Relaxed surfaces of Y6Al3O (Cmc21)

Miller indices refer to the conventional cell with roughly a = 11.8 Å, b = 13.9 Å, c = 6.2 Å. A slab's termination, or an adsorbate's site, needn't be the most stable one. Unless it was free, the lattice is the bulk crystal's, which may come from another functional.

A (001) slab (12 Al, 4 O and 24 Y atoms), relaxed in RPBE with the first 20 atoms held:
40
Lattice="9.1997 0 0 -1.5216 9.073 0 0 0 27.3851" pbc="T T F"
Y 8.273 0.784 10.798
Al -1.084 6.935 11.002
Al 0.659 8.995 11.002
O 6.527 2.262 11.068
Y 1.662 2.868 11.98
Y 5.124 6.96 11.98
Y 4.839 1.231 12.09
Y 7.265 4.097 12.09
Y 1.759 6.297 12.172
Al 3.998 4.402 13.44
Y -0.595 8.289 13.945
Al 7.019 0.078 14.149
Al 8.762 2.137 14.149
O 1.151 6.811 14.215
Y 2.554 2.113 15.127
Y 6.016 6.205 15.127
Y 0.414 4.976 15.237
Y 2.839 7.842 15.237
Y 5.919 2.776 15.319
Al 3.68 4.671 16.588
O 1.165 6.799 7.977
Al -0.32 2.108 8.082
Y -0.486 8.197 8.077
Al 5.546 9.04 8.082
Y 2.604 2.053 8.795
Y 6.084 6.166 8.795
Y 5.992 2.715 9.031
Y 0.468 4.984 8.969
Y 2.84 7.787 8.969
Al 3.709 4.647 10.241
Y 8.367 0.705 16.849
Al -1.051 6.938 17.219
Al 0.661 8.962 17.219
O 6.661 2.149 17.433
Y 4.863 1.155 18.194
Y 7.343 4.086 18.194
Y 1.797 2.856 18.363
Y 5.158 6.828 18.363
Y 1.756 6.299 18.525
Al 4.281 4.162 19.33

A (001) slab (12 Al, 4 O and 24 Y atoms), relaxed in RPBE with the first 29 atoms held:
40
Lattice="9.1997 0 0 -1.5216 9.073 0 0 0 27.3851" pbc="T T F"
O 1.165 6.799 6.727
Al -0.32 2.108 6.832
Y -0.486 8.197 6.827
Al 5.546 9.04 6.832
Y 2.604 2.053 7.545
Y 6.084 6.166 7.545
Y 0.468 4.984 7.719
Y 2.84 7.787 7.719
Y 5.992 2.715 7.781
Al 3.709 4.647 8.991
Y 8.273 0.784 9.548
O 6.527 2.262 9.818
Al -1.084 6.935 9.752
Al 0.659 8.995 9.752
Y 1.662 2.868 10.73
Y 5.124 6.96 10.73
Y 4.839 1.231 10.84
Y 7.265 4.097 10.84
Y 1.759 6.297 10.922
Al 3.998 4.402 12.19
Y -0.595 8.289 12.695
Al 7.019 0.078 12.899
Al 8.762 2.137 12.899
O 1.151 6.811 12.965
Y 2.554 2.113 13.877
Y 6.016 6.205 13.877
Y 0.414 4.976 13.987
Y 2.839 7.842 13.987
Y 5.919 2.776 14.069
Al 3.618 4.724 15.306
Y 8.361 0.71 15.601
Al -1.056 6.942 15.964
Al 0.657 8.967 15.964
O 6.654 2.154 16.185
Y 4.858 1.155 16.944
Y 7.343 4.091 16.944
Y 1.783 2.866 17.098
Y 5.146 6.84 17.098
Y 1.738 6.314 17.284
Al 4.271 4.171 18.043

A (001) slab (12 Al, 4 O and 24 Y atoms), relaxed in RPBE with the first 26 atoms held:
40
Lattice="9.1997 0 0 -1.5216 9.073 0 0 0 27.3851" pbc="T T F"
Al 4.281 4.162 6.805
Y 1.756 6.299 7.61
Y 1.797 2.856 7.772
Y 5.158 6.828 7.772
Y 4.863 1.155 7.941
Y 7.343 4.086 7.941
O 6.661 2.149 8.702
Al -1.051 6.938 8.916
Al 0.661 8.962 8.916
Y 8.367 0.705 9.286
Al 3.68 4.671 9.548
Y 5.919 2.776 10.816
Y 0.414 4.976 10.898
Y 2.839 7.842 10.898
Y 2.554 2.113 11.008
Y 6.016 6.205 11.008
O 1.151 6.811 11.92
Al 7.019 0.078 11.986
Al 8.762 2.137 11.986
Y -0.595 8.289 12.19
Al 3.998 4.402 12.695
Y 4.839 1.231 14.045
Y 7.265 4.097 14.045
Y 1.759 6.297 13.964
Y 1.662 2.868 14.155
Y 5.124 6.96 14.155
O 6.507 2.278 15.023
Y 8.274 0.783 15.062
Al -1.092 6.877 15.126
Al 0.715 9.012 15.126
Al 3.718 4.639 15.882
Y 6.039 2.675 17.078
Y 0.494 4.974 17.146
Y 2.855 7.763 17.146
Y 2.679 2.047 17.334
Y 6.102 6.092 17.334
Al -0.262 2.058 17.839
Al 5.605 8.991 17.839
Y -0.477 8.189 17.98
O 1.173 6.793 18.146

A (001) slab with H added as an adsorbate (12 Al, 1 H, 4 O and 24 Y atoms), relaxed in RPBE with the first 29 atoms held:
41
Lattice="9.1997 0 0 -1.5216 9.073 0 0 0 27.3851" pbc="T T F"
O 1.165 6.799 6.727
Al -0.32 2.108 6.832
Y -0.486 8.197 6.827
Al 5.546 9.04 6.832
Y 2.604 2.053 7.545
Y 6.084 6.166 7.545
Y 0.468 4.984 7.719
Y 2.84 7.787 7.719
Y 5.992 2.715 7.781
Al 3.709 4.647 8.991
Y 8.273 0.784 9.548
O 6.527 2.262 9.818
Al -1.084 6.935 9.752
Al 0.659 8.995 9.752
Y 1.662 2.868 10.73
Y 5.124 6.96 10.73
Y 4.839 1.231 10.84
Y 7.265 4.097 10.84
Y 1.759 6.297 10.922
Al 3.998 4.402 12.19
Y -0.595 8.289 12.695
Al 7.019 0.078 12.899
Al 8.762 2.137 12.899
O 1.151 6.811 12.965
Y 2.554 2.113 13.877
Y 6.016 6.205 13.877
Y 0.414 4.976 13.987
Y 2.839 7.842 13.987
Y 5.919 2.776 14.069
Al 3.62 4.731 15.289
Y 8.377 0.77 15.681
Al 0.642 8.959 15.915
Al -1.054 6.913 16.007
O 6.563 2.119 16.135
Y 4.796 1.131 16.919
Y 7.378 3.992 16.975
Y 1.71 2.886 17.064
Y 5.193 6.809 17.112
Y 1.797 6.352 17.271
H -0.376 2.271 17.453
Al 4.257 4.149 18.024

A (001) slab with H added as an adsorbate (12 Al, 1 H, 4 O and 24 Y atoms), relaxed in RPBE with the first 29 atoms held:
41
Lattice="9.1997 0 0 -1.5216 9.073 0 0 0 27.3851" pbc="T T F"
O 1.165 6.799 6.727
Al -0.32 2.108 6.832
Y -0.486 8.197 6.827
Al 5.546 9.04 6.832
Y 2.604 2.053 7.545
Y 6.084 6.166 7.545
Y 0.468 4.984 7.719
Y 2.84 7.787 7.719
Y 5.992 2.715 7.781
Al 3.709 4.647 8.991
Y 8.273 0.784 9.548
O 6.527 2.262 9.818
Al -1.084 6.935 9.752
Al 0.659 8.995 9.752
Y 1.662 2.868 10.73
Y 5.124 6.96 10.73
Y 4.839 1.231 10.84
Y 7.265 4.097 10.84
Y 1.759 6.297 10.922
Al 3.998 4.402 12.19
Y -0.595 8.289 12.695
Al 7.019 0.078 12.899
Al 8.762 2.137 12.899
O 1.151 6.811 12.965
Y 2.554 2.113 13.877
Y 6.016 6.205 13.877
Y 0.414 4.976 13.987
Y 2.839 7.842 13.987
Y 5.919 2.776 14.069
Al 3.594 4.73 15.284
Y 8.398 0.701 15.593
Al -1.056 6.934 15.93
Al 0.696 8.952 16.011
O 6.71 2.141 16.169
Y 4.93 1.135 16.938
Y 7.532 4.044 16.974
Y 5.169 6.801 17.091
Y 1.765 2.861 17.177
Y 1.636 6.216 17.276
Al 4.352 4.092 17.947
H 0.383 4.414 18.064

A (001) slab with H added as an adsorbate (12 Al, 1 H, 4 O and 24 Y atoms), relaxed in RPBE with the first 26 atoms held:
41
Lattice="9.1997 0 0 -1.5216 9.073 0 0 0 27.3851" pbc="T T F"
Al 4.281 4.162 6.805
Y 1.756 6.299 7.61
Y 1.797 2.856 7.772
Y 5.158 6.828 7.772
Y 4.863 1.155 7.941
Y 7.343 4.086 7.941
O 6.661 2.149 8.702
Al -1.051 6.938 8.916
Al 0.661 8.962 8.916
Y 8.367 0.705 9.286
Al 3.68 4.671 9.548
Y 5.919 2.776 10.816
Y 0.414 4.976 10.898
Y 2.839 7.842 10.898
Y 2.554 2.113 11.008
Y 6.016 6.205 11.008
O 1.151 6.811 11.92
Al 7.019 0.078 11.986
Al 8.762 2.137 11.986
Y -0.595 8.289 12.19
Al 3.998 4.402 12.695
Y 4.839 1.231 14.045
Y 7.265 4.097 14.045
Y 1.759 6.297 13.964
Y 1.662 2.868 14.155
Y 5.124 6.96 14.155
Y 8.284 0.775 15.044
O 6.522 2.266 15.016
Al -1.07 6.879 15.126
Al 0.709 9.013 15.153
Al 3.728 4.624 15.867
Y 6.024 2.618 17.072
Y 2.878 7.773 17.115
Y 0.418 4.993 17.241
Y 2.676 2.078 17.322
Y 6.165 6.039 17.336
Al -0.25 1.995 17.838
Al 5.645 8.942 17.789
Y -0.459 8.131 18.046
O 1.277 6.805 18.149
H 7.996 6.059 18.448

A (001) slab with OH added as an adsorbate (12 Al, 1 H, 5 O and 24 Y atoms), relaxed in RPBE with the first 29 atoms held:
42
Lattice="9.1997 0 0 -1.5216 9.073 0 0 0 27.3851" pbc="T T F"
O 1.165 6.799 6.727
Al -0.32 2.108 6.832
Y -0.486 8.197 6.827
Al 5.546 9.04 6.832
Y 2.604 2.053 7.545
Y 6.084 6.166 7.545
Y 0.468 4.984 7.719
Y 2.84 7.787 7.719
Y 5.992 2.715 7.781
Al 3.709 4.647 8.991
Y 8.273 0.784 9.548
O 6.527 2.262 9.818
Al -1.084 6.935 9.752
Al 0.659 8.995 9.752
Y 1.662 2.868 10.73
Y 5.124 6.96 10.73
Y 4.839 1.231 10.84
Y 7.265 4.097 10.84
Y 1.759 6.297 10.922
Al 3.998 4.402 12.19
Y -0.595 8.289 12.695
Al 7.019 0.078 12.899
Al 8.762 2.137 12.899
O 1.151 6.811 12.965
Y 2.554 2.113 13.877
Y 6.016 6.205 13.877
Y 0.414 4.976 13.987
Y 2.839 7.842 13.987
Y 5.919 2.776 14.069
Al 3.614 4.724 15.277
Y 8.414 0.74 15.576
Al -1.072 6.98 15.915
Al 0.723 8.968 16.044
O 6.733 2.181 16.175
Y 7.398 4.139 16.901
Y 4.972 1.181 17.058
Y 1.832 2.818 17.125
Y 5.111 6.951 17.136
Y 1.656 6.184 17.216
Al 4.317 4.197 17.986
O 4.804 8.872 18.272
H 6.748 0.049 19.11

A (001) slab with OH added as an adsorbate (12 Al, 1 H, 5 O and 24 Y atoms), relaxed in RPBE with the first 29 atoms held:
42
Lattice="9.1997 0 0 -1.5216 9.073 0 0 0 27.3851" pbc="T T F"
O 1.165 6.799 6.727
Al -0.32 2.108 6.832
Y -0.486 8.197 6.827
Al 5.546 9.04 6.832
Y 2.604 2.053 7.545
Y 6.084 6.166 7.545
Y 0.468 4.984 7.719
Y 2.84 7.787 7.719
Y 5.992 2.715 7.781
Al 3.709 4.647 8.991
Y 8.273 0.784 9.548
O 6.527 2.262 9.818
Al -1.084 6.935 9.752
Al 0.659 8.995 9.752
Y 1.662 2.868 10.73
Y 5.124 6.96 10.73
Y 4.839 1.231 10.84
Y 7.265 4.097 10.84
Y 1.759 6.297 10.922
Al 3.998 4.402 12.19
Y -0.595 8.289 12.695
Al 7.019 0.078 12.899
Al 8.762 2.137 12.899
O 1.151 6.811 12.965
Y 2.554 2.113 13.877
Y 6.016 6.205 13.877
Y 0.414 4.976 13.987
Y 2.839 7.842 13.987
Y 5.919 2.776 14.069
Al 3.591 4.739 15.278
Y 8.41 0.704 15.572
Al -1.049 6.945 15.904
Al 0.7 8.969 16.037
O 6.749 2.135 16.194
Y 4.966 1.105 16.94
Y 7.541 4.077 16.954
Y 5.162 6.82 17.087
Y 1.831 2.836 17.176
Y 1.638 6.237 17.267
Al 4.409 4.095 17.894
O 0.358 4.304 18.286
H 0.333 4.29 19.262

A (001) slab with N added as an adsorbate (12 Al, 1 N, 4 O and 24 Y atoms), relaxed in RPBE with the first 29 atoms held:
41
Lattice="9.1997 0 0 -1.5216 9.073 0 0 0 27.3851" pbc="T T F"
O 1.165 6.799 6.727
Al -0.32 2.108 6.832
Y -0.486 8.197 6.827
Al 5.546 9.04 6.832
Y 2.604 2.053 7.545
Y 6.084 6.166 7.545
Y 0.468 4.984 7.719
Y 2.84 7.787 7.719
Y 5.992 2.715 7.781
Al 3.709 4.647 8.991
Y 8.273 0.784 9.548
O 6.527 2.262 9.818
Al -1.084 6.935 9.752
Al 0.659 8.995 9.752
Y 1.662 2.868 10.73
Y 5.124 6.96 10.73
Y 4.839 1.231 10.84
Y 7.265 4.097 10.84
Y 1.759 6.297 10.922
Al 3.998 4.402 12.19
Y -0.595 8.289 12.695
Al 7.019 0.078 12.899
Al 8.762 2.137 12.899
O 1.151 6.811 12.965
Y 2.554 2.113 13.877
Y 6.016 6.205 13.877
Y 0.414 4.976 13.987
Y 2.839 7.842 13.987
Y 5.919 2.776 14.069
Al 3.563 4.752 15.293
Y 8.376 0.712 15.563
Al -1.1 6.993 15.853
Al 0.695 8.942 16.017
O 6.768 2.138 16.223
Y 4.953 1.189 16.952
Y 7.512 4.138 17.041
Y 5.082 6.9 17.059
Y 1.784 2.809 17.26
Y 1.467 6.137 17.437
N 0.366 4.319 17.754
Al 4.386 4.181 17.932

A (001) slab with N added as an adsorbate (12 Al, 1 N, 4 O and 24 Y atoms), relaxed in RPBE with the first 29 atoms held:
41
Lattice="9.1997 0 0 -1.5216 9.073 0 0 0 27.3851" pbc="T T F"
O 1.165 6.799 6.727
Al -0.32 2.108 6.832
Y -0.486 8.197 6.827
Al 5.546 9.04 6.832
Y 2.604 2.053 7.545
Y 6.084 6.166 7.545
Y 0.468 4.984 7.719
Y 2.84 7.787 7.719
Y 5.992 2.715 7.781
Al 3.709 4.647 8.991
Y 8.273 0.784 9.548
O 6.527 2.262 9.818
Al -1.084 6.935 9.752
Al 0.659 8.995 9.752
Y 1.662 2.868 10.73
Y 5.124 6.96 10.73
Y 4.839 1.231 10.84
Y 7.265 4.097 10.84
Y 1.759 6.297 10.922
Al 3.998 4.402 12.19
Y -0.595 8.289 12.695
Al 7.019 0.078 12.899
Al 8.762 2.137 12.899
O 1.151 6.811 12.965
Y 2.554 2.113 13.877
Y 6.016 6.205 13.877
Y 0.414 4.976 13.987
Y 2.839 7.842 13.987
Y 5.919 2.776 14.069
Al 3.59 4.755 15.236
Y 8.399 0.788 15.65
Al -1.09 7.036 15.908
Al 0.785 8.991 16.013
O 6.708 2.272 16.153
N 2.6 8.157 16.613
Y 7.248 4.224 16.929
Y 4.776 7.118 16.896
Y 4.886 1.22 16.957
Y 1.807 2.928 17.053
Y 1.545 6.329 17.297
Al 4.239 4.348 17.983

A (221) slab (18 Al, 6 O and 36 Y atoms, net moment 9.5 μB), relaxed in r2SCAN+rVV10 with the first 23 atoms held:
60
Lattice="9.1238 0 0 1.5296 15.2914 0 0 0 25.92" pbc="T T F"
Y 8.115 14.921 10.996
Y 1.921 3.412 11.287
Y 3.156 7.019 11.348
Al 5.153 4.62 11.819
Al 1.094 9.211 12.021
Al 3.68 12.996 12.074
O 2.667 1.54 12.174
Y 7.498 2.583 12.191
Y 8.732 6.414 12.415
Y 4.068 9.972 12.543
Y 9.711 12.34 12.676
Y 0.942 0.485 13.208
Y 7.389 9.753 13.218
Al 5.5 7.293 13.401
Y 4.335 1.73 13.599
Y 6.318 13.096 13.74
Al 6.974 0.114 14.017
O 7.986 11.682 13.998
Al 0.436 3.899 14.07
Y 3.265 5.204 14.216
Y 6.585 4.63 14.633
Y 1.921 8.412 14.924
Y 3.156 12.019 14.985
Y 3.138 2.025 7.7
Y 3.676 13.806 7.781
Al 6.71 14.979 8.293
Al 1.094 4.222 8.458
Y 9.108 12.947 8.463
O 4.273 11.988 8.568
Y 8.743 1.334 8.803
Y 4 5.088 8.841
Al 3.745 8.207 8.777
Y 9.767 7.57 9.243
Y 7.434 4.726 9.533
Y 2.636 10.961 9.586
Al 5.448 2.333 9.77
Y 5.897 12.012 9.978
O 7.99 6.697 10.215
Y 6.321 8.12 10.342
Al 8.567 10.468 10.32
Al 1.953 14.176 10.417
Y 3.255 0.217 10.588
Al 5.16 9.733 15.557
Al 10.196 14.149 15.644
Al 2.123 2.645 15.705
Y 7.494 7.643 15.762
O 2.613 6.481 15.86
Y 8.723 11.367 16.016
Y 8.184 1.976 16.274
Y 3.919 15.002 16.5
Y 0.814 5.501 16.7
Al 5.564 12.221 16.914
Y 7.444 14.716 16.928
Y 4.315 7.063 17.091
Y 4.865 2.81 17.214
O 6.423 1.41 17.455
Al 6.749 5.279 17.505
Al 9.632 8.808 17.575
Y 3.133 10.433 17.839
Y 6.612 9.661 18.252

A (421) slab (30 Al, 10 O and 60 Y atoms, net moment 12.8 μB), relaxed in r2SCAN+rVV10 with the first 36 atoms held:
100
Lattice="11.0216 0 0 1.8817 18.5414 0 0 0 27.4355" pbc="T T F"
Y 8.233 17.691 11.615
Al 2.836 6.484 12.094
O 2.059 2.594 12.336
Y 10.343 14.5 12.616
Y 6.558 2.812 12.653
Y 2.824 15.471 12.679
Al 4.879 12.972 12.792
Al 5.285 17.538 12.828
Y 0.768 0.864 13.042
Y 1.897 12.096 13.049
Al 11.013 17.592 13.034
Al 9.538 3.616 13.07
Y 7.803 12.052 13.134
Al 1.389 9.034 13.174
Y 4.789 9.821 13.29
Y 8.437 8.304 13.424
Y 5.579 5.872 13.469
O 12.28 14.095 13.582
Y 11.239 6.146 13.73
Y 6.824 15.112 13.95
Y 2.883 3.625 14.098
Al 10.389 10.96 14.577
O 9.612 7.069 14.819
Y 4.993 0.434 15.099
Y 3.089 7.288 15.136
Y 8.495 1.405 15.162
Al 10.956 3.472 15.312
Al 12.432 17.448 15.275
Al 5.663 3.527 15.517
Y 8.321 5.339 15.525
Y 9.45 16.572 15.532
Al 6.069 8.092 15.553
Y 4.334 16.528 15.617
Al 8.942 13.51 15.657
Y 12.342 14.297 15.773
Y 4.969 12.78 15.907
Y 4.165 11.659 7.726
Y 9.424 6.912 7.816
Y 8.727 3.13 7.918
Al 0.519 4.347 8.019
Y 6.038 5.576 7.996
Y 3.484 3.165 8.139
Al 6.546 8.608 8.069
Y 8.688 10.794 8.051
Al 6.642 13.379 8.239
O 8.122 5.172 8.3
Al 11.526 9.593 8.395
Y 3.678 15.223 8.383
Al 7.996 0.054 8.508
Y 0.772 1.082 8.624
Y 8.933 15.59 8.602
Y 6.412 18.054 8.613
Y 2.652 6.543 8.696
Y 11.765 12.88 9.264
Al 6.254 2.1 9.503
O 7.5 16.611 9.827
Y 11.893 16.792 10.101
Al 8.678 13.052 10.235
Al 8.289 8.461 10.258
Y 2.722 9.919 10.399
Y 6.146 11.056 10.359
Al 3.551 13.014 10.479
Al 3.917 17.53 10.497
Y 11.201 7.495 10.638
Al 4.614 4.621 10.683
Y 8.326 5.286 10.71
Y 5.388 7.575 10.691
Y 6.117 15.067 10.71
Y 9.062 1.462 10.942
Y 1.021 3.918 10.951
Y 3.641 1.624 11.191
O 4.731 9.551 11.177
Y 10.263 10.596 11.327
Y 2.114 10.352 15.882
O 6.946 0.044 16.037
Y 7.732 10.624 16.103
Y 1.465 1.114 16.367
Y 10.41 8.073 16.538
Al 6.833 15.652 17.188
O 6.174 11.553 17.401
Y 1.562 5.054 17.566
Y 5.09 5.842 17.656
Al 7.504 8.013 17.75
Y 10.642 11.537 17.68
Al 7.129 3.326 17.775
Al 2.116 8.091 17.875
Y 4.822 9.832 17.859
Al 2.689 12.428 17.893
Al 5.672 18.015 17.936
Y 6.835 0.133 18.168
Y 4.049 2.536 18.188
Y 10.108 2.571 18.225
Y 12.046 17.674 18.222
O 3.481 4.569 18.367
Y 7.273 12.994 18.511
Y 10.344 14.883 18.507
Y 3.479 15.386 18.677
O 12.356 15.641 18.822
Y 8.813 5.64 18.949
Al 1.691 0.346 19.195

A (131) slab (18 Al, 6 O and 36 Y atoms, net moment 6.5 μB), relaxed in r2SCAN+rVV10 with the first 25 atoms held:
60
Lattice="11.0216 0 0 -2.8179 12.9949 0 0 0 25.8949" pbc="T T F"
Y 2.058 5.788 11.05
Y 3.382 11.772 11.069
Y 9.785 3.603 11.159
Y 0.548 8.908 11.193
Y 6.454 8.84 11.26
Al -0.591 11.748 11.84
Al 3.472 8.853 12.173
Y 1.506 1.796 12.275
Y 6.868 2.126 12.46
Y 7.031 12.092 12.558
O 8.495 3.44 13.02
Al -0.403 6.542 12.981
Al 4.891 6.754 12.972
O 7.092 9.939 13.013
Y 3.996 3.807 13.136
Al 4.249 0.663 13.266
Y 7.671 5.428 13.485
Y 9.029 9.136 13.684
Al 1.016 4.443 13.781
Y 1.527 10.591 13.875
Y 9.669 2.471 14.612
Y 5.527 9.483 14.593
Y 2.232 7.297 14.702
Y 4.017 12.602 14.736
Y -1.099 12.534 14.803
Y 3.041 4.871 7.824
Y 8.162 4.98 7.812
Al 6.734 7.757 8.413
Al 0.114 5.247 8.657
Y 6.316 10.921 8.662
Y 0.656 11.27 8.895
Y 3.646 8.37 9.18
O 3.6 6.173 9.344
Y 0.517 0.218 9.489
Al 7.063 2.843 9.593
Al 1.544 3.116 9.573
O 2.038 12.638 9.578
Y 4.2 1.627 9.999
Al -2.045 10.14 9.977
Y 5.591 5.443 10.204
Y 9.133 6.999 10.205
Al 8.601 0.735 10.259
Al 5.73 2.482 15.471
Al 6.848 12.566 15.614
Y 2.307 2.851 16.023
Y 4.909 5.42 15.958
Y -0.588 5.583 16.11
Al 7.689 4.338 16.417
Al 2.912 10.056 16.452
Al 8.205 10.445 16.478
O 0.873 7.119 16.721
Y -0.031 9.149 16.709
O 2.333 0.757 16.803
Y 7.518 7.509 16.845
Y 1.577 12.888 16.943
Al 4.526 8.122 17.188
Y 7.932 1.524 17.456
Y 5.463 11.009 17.806
Y 0.534 0.109 17.864
Y 2.321 6.344 18.024

A (111) slab (18 Al, 6 O and 36 Y atoms, net moment 6.1 μB), relaxed in r2SCAN+rVV10 with the first 26 atoms held:
60
Lattice="9.1238 0 0 1.5296 10.9149 0 0 0 30.4251" pbc="T T F"
Y 8.732 6.522 12.024
Al 10.217 9.291 12.584
Al 9.56 3.599 12.745
Al 5.5 7.022 13.246
Y 3.265 4.781 13.318
Y 4.068 9.834 13.33
Y 6.585 4.1 13.52
Al 2.15 1.926 13.895
Y 7.389 9.402 13.893
Y 8.182 1.108 14.244
Y 1.921 7.57 15.055
O 6.457 0.046 15.271
O 2.667 5.509 15.268
Y 4.789 1.466 15.499
Y 7.498 6.487 15.631
Y 0.942 4.17 15.891
Al 5.153 8.532 15.959
Y 1.626 0.035 16.314
Al 6.974 3.551 16.53
Y 4.335 5.214 16.674
Y 8.732 10.024 17.119
Al 8.688 1.878 17.68
Al 9.56 7.102 17.841
Al 5.5 10.524 18.341
Y 2.539 2.422 18.425
Y 3.265 8.284 18.414
Y 2.868 1.566 8.164
Al 9.154 0.453 8.273
Y 4.044 6.49 8.25
Y 6.17 0.507 8.398
Al 5.191 3.587 8.501
Y 7.483 5.788 8.735
Al 3.688 9.645 9.13
Y 9.72 8.708 9.464
O 8.041 7.376 10.041
Y 1.904 4.273 10.08
O 2.611 2.189 10.169
Y 7.558 2.955 10.414
Y 6.302 8.75 10.433
Al 5.213 5.136 10.841
Y 1.005 0.872 11.086
Y 3.154 7.454 11.252
Al 6.931 0.036 11.367
Y 4.375 1.737 11.435
Y 6.599 7.655 18.655
Al 2.16 5.384 18.949
Y 5.842 2.018 18.96
Y 8.269 4.593 19.273
Y 0.419 0.197 20.134
O 6.492 3.604 20.33
Y 4.904 5.122 20.457
O 2.638 9.009 20.53
Y 7.555 10.14 20.756
Y 10.114 7.49 20.884
Al 3.574 0.983 20.952
Y 1.739 3.55 21.535
Y 4.525 8.828 21.533
Al 7.095 7.059 21.57
Y 7.333 2.611 21.992
Al 8.679 5.297 22.54

A (021) slab (18 Al, 6 O and 36 Y atoms, net moment 2.9 μB), relaxed in r2SCAN+rVV10 with the first 25 atoms held:
60
Lattice="11.0216 0 0 -4.735 9.9527 0 0 0 29.1641" pbc="T T F"
Y -1.506 4.095 11.986
Y 1.942 9.553 11.986
Y 4.154 4.338 12.276
Y -2.058 8.262 12.262
Al 6.773 2.684 12.508
O 2.527 5.366 13.267
Y 9.302 1.086 13.544
Y 4.187 1.173 13.506
Y 7.026 5.668 13.506
Al -1.016 6.032 14.335
Al 0.403 8.278 14.335
Al 1.263 0.773 14.402
Y 1.353 3.894 14.41
Y 3.351 7.058 14.41
Al 6.131 8.48 14.402
Al 5.326 3.598 15.122
O 8.664 1.489 15.574
Y 6.727 0.5 15.915
Y 8.726 3.663 15.915
Y -2.232 8.372 16.212
Y 3.208 1.792 16.612
Y 6.047 6.286 16.612
Y 10.23 0.5 16.888
Y 0.685 6.529 16.902
Al 3.304 4.875 17.134
Y 7.729 2.08 7.659
Al 10.18 0.532 8.357
O 6.153 3.076 8.607
Y -0.389 3.54 8.834
Y 2.923 8.783 8.834
Y -2.976 8.842 8.885
Y 4.874 1.781 9.767
Y 6.772 4.787 9.767
Al 2.456 3.828 9.899
Al 3.885 6.09 9.899
Al -1.552 6.31 9.855
Al -0.078 8.643 9.855
Al 8.782 1.415 10.488
O -3.587 9.228 10.862
Y 1.14 1.465 11.266
Y 5.454 8.294 11.266
Y 1.198 6.205 11.615
O -0.945 7.559 17.919
Y 5.821 3.285 18.174
Y 0.703 3.383 18.177
Y 3.534 7.864 18.177
Al 1.693 0.473 18.842
Al 6.586 8.221 18.842
Y -2.202 6.072 18.923
Y -0.143 9.333 18.923
Al 7.438 0.691 18.969
Al 8.858 2.939 18.969
Al 1.886 5.771 19.833
Y 3.164 2.785 20.352
O 5.203 3.675 20.432
Y 5.131 5.899 20.352
Y 10.127 0.565 20.517
Y -0.403 4.121 21.216
Y 2.392 8.547 21.216
Y 6.953 2.57 21.283

A (311) slab (24 Al, 8 O and 48 Y atoms, net moment 15.1 μB), relaxed in r2SCAN+rVV10 with the first 35 atoms held:
80
Lattice="11.0216 0 0 5.3504 14.2831 0 0 0 27.4081" pbc="T T F"
Y 13.172 10.541 11.252
Al 4.263 0.965 11.441
Y 9.524 12.058 11.384
Y 1.281 0.057 11.542
Y 9.728 2.5 11.533
Y 7.187 -0.001 11.618
Y 2.209 3.445 11.764
Al 4.67 5.455 12.27
O 11.665 1.934 12.413
O 14.346 9.083 12.411
Al 10.398 5.473 12.482
Y 13.056 7.256 12.805
Y 7.824 9.243 12.761
Al 15.124 12.956 12.849
Y 6.209 2.871 12.953
Al 10.804 9.962 13.311
Y 6.845 12.114 14.097
Y 4.149 9.792 14.326
Al 8.326 0.996 14.356
Y 12.505 12.338 14.401
Y 4.353 0.234 14.475
Y 0.705 1.751 14.607
Al 11.816 4.941 14.665
Y 3.719 3.976 14.841
Y 8.834 4.033 14.765
Y 6.259 6.476 14.756
Y 9.762 7.421 14.987
Al 12.223 9.431 15.494
O 8.196 5.91 15.637
O 10.878 13.059 15.635
Al 6.929 9.449 15.706
Y 9.587 11.232 16.029
Y 15.377 13.219 15.985
Al 6.305 2.649 16.072
Y 2.74 6.847 16.176
Y 2.788 4.161 7.712
Y 8.338 4.347 7.8
Y 5.685 6.698 8.226
Al 9.221 7.264 8.216
Y 4.875 10.263 8.245
Y 9.911 10.346 8.174
Y 11.033 1.822 8.317
Al 12.812 11.268 8.304
Y 13.038 8.158 8.371
Y 7.323 12.851 8.645
Y 10.859 13.903 8.707
O 9.402 12.263 9.011
Al 7.991 1.619 9.135
O 6.81 5.043 9.096
Al 2.903 1.527 9.232
Y 11.201 5.253 9.504
Al 7.507 8.993 9.589
Y 14.924 13.206 9.578
Y 5.431 3.414 9.735
Al 3.21 5.946 10.083
Y 10.34 8.214 10.851
Y 7.676 5.801 11.055
Y 4.925 8.347 11.147
Al 6.001 11.324 11.12
Al 7.371 13.916 16.461
Y 8.943 1.778 17.265
Al 4.955 5.022 17.525
Y 11.598 13.804 17.524
Y 3.609 2.087 17.644
Y 11.879 4.215 17.737
Y 8.185 5.733 17.779
Al 8.442 8.904 17.877
Y 13.871 10.421 18.019
Y 11.293 7.868 18.238
Y 6.35 11.376 18.183
Y 5.428 8.011 18.264
O 1.853 2.587 18.7
O 4.812 9.964 18.728
Al 8.74 13.435 18.669
Al 14.328 13.362 18.737
Y 0.659 0.898 19.038
Al 2.923 6.342 18.986
Y 6.54 2.988 19.211
Al 9.493 3.636 19.435
Y 10.199 10.96 19.419
